Relaxed structures: In0.9375Ga0.0625As/In0.125Ga0.875Sb on GaSb(110)

Each layer is strained to the substrate's lattice, and an alloy is one quasirandom cell.

A superlattice of the two layers (As32Ga30In34Sb32), relaxed in r2SCAN:
128
Lattice="8.6394 0 0 0 12.218 0 0 0 34.5688" pbc="T T T"
As 6.479 4.467 0.983
As 6.482 10.547 1.046
As 2.161 10.583 0.985
In 4.34 6.025 1.077
In 8.621 6.023 1.07
In 4.337 12.086 1.073
In 8.626 12.083 1.096
As 2.162 4.545 1.151
In 6.48 2.928 3.145
In 2.161 9.043 3.141
As 4.325 1.398 3.223
As 8.636 1.403 3.232
In 2.162 2.935 3.244
As 4.327 7.54 3.22
As 8.634 7.538 3.217
In 6.481 9.047 3.232
As 6.48 4.476 5.291
As 2.161 10.578 5.293
As 2.162 4.521 5.365
In 4.343 6.026 5.371
In 8.618 6.025 5.372
As 6.481 10.506 5.45
In 4.339 12.073 5.371
In 8.623 12.071 5.37
In 6.479 2.944 7.438
In 2.162 9.049 7.442
As 0.003 1.433 7.47
As 4.319 1.426 7.484
In 2.162 2.952 7.475
As 4.423 7.624 7.479
As 8.539 7.623 7.484
Ga 6.48 9.056 7.476
As 6.481 10.507 9.5
As 2.161 4.515 9.589
As 6.479 4.478 9.582
In 4.34 6.027 9.593
In 8.619 6.026 9.602
As 2.159 10.588 9.579
In 4.34 12.077 9.602
In 8.62 12.077 9.575
As 8.629 1.389 11.725
In 2.158 2.933 11.712
In 6.479 2.925 11.711
As 4.319 7.548 11.743
In 2.156 9.055 11.717
In 6.481 9.051 11.717
As 4.328 1.388 11.766
As 8.638 7.535 11.762
As 2.164 4.522 13.827
As 6.47 4.487 13.833
In 4.336 6.022 13.887
In 8.618 6.019 13.924
As 6.476 10.493 13.946
As 2.157 10.58 13.864
In 4.337 12.069 13.93
In 8.616 12.068 13.877
As -0.001 1.515 15.911
In 2.18 2.984 15.947
In 6.456 2.981 15.982
As 4.412 7.586 16.028
In 2.168 9.035 15.992
Ga 6.456 9.028 15.958
As 4.316 1.426 16.058
As 8.535 7.617 16.055
Ga 4.336 0.082 18.117
In 8.62 0.096 18.094
Sb 2.156 4.736 18.143
Ga 4.34 6.244 18.103
Ga 8.614 6.252 18.113
Sb 6.394 10.654 18.078
Sb 6.478 4.693 18.221
Sb 2.243 10.724 18.226
Sb 4.326 1.626 20.301
Ga 2.18 3.202 20.302
Sb 4.328 7.732 20.31
Sb 8.631 7.759 20.304
Ga 6.463 9.258 20.31
Sb 8.637 1.705 20.377
Ga 6.46 3.193 20.397
Ga 2.176 9.253 20.402
Sb 2.169 4.775 22.411
Ga 4.334 0.09 22.475
Ga 8.625 0.09 22.469
Ga 4.333 6.246 22.478
Ga 8.621 6.247 22.479
Sb 6.478 10.766 22.479
Sb 6.463 4.709 22.553
Sb 2.161 10.796 22.552
Sb 8.547 1.622 24.6
Sb 4.405 1.542 24.688
In 2.178 3.188 24.686
Ga 6.456 3.185 24.715
Sb 0.003 7.738 24.684
Sb 4.318 7.713 24.675
Ga 6.465 9.25 24.674
Ga 2.177 9.254 24.714
Ga 4.34 0.083 26.892
In 8.628 0.102 26.913
Sb 6.481 4.683 26.909
Ga 4.336 6.238 26.891
Ga 8.622 6.245 26.885
Sb 2.247 10.716 26.914
Sb 6.4 10.686 26.905
Sb 2.158 4.756 26.984
Sb 4.324 1.633 29.053
Ga 2.185 3.203 29.122
Ga 6.46 3.2 29.118
Sb 4.335 7.723 29.081
Sb 8.629 7.762 29.051
Ga 2.181 9.248 29.113
Ga 6.463 9.25 29.111
Sb 0.003 1.721 29.175
Ga 4.336 0.088 31.206
Ga 8.627 0.092 31.246
Sb 2.169 4.773 31.236
Ga 8.624 6.249 31.213
Sb 6.475 4.7 31.303
Ga 4.34 6.248 31.253
Sb 2.162 10.795 31.276
Sb 6.482 10.769 31.276
Sb 4.408 1.547 33.394
Sb 8.552 1.544 33.43
Sb 0.004 7.741 33.397
Sb 4.32 7.754 33.415
In 2.159 3.159 33.511
Ga 6.481 3.152 33.472
Ga 2.159 9.277 33.469
Ga 6.486 9.27 33.498
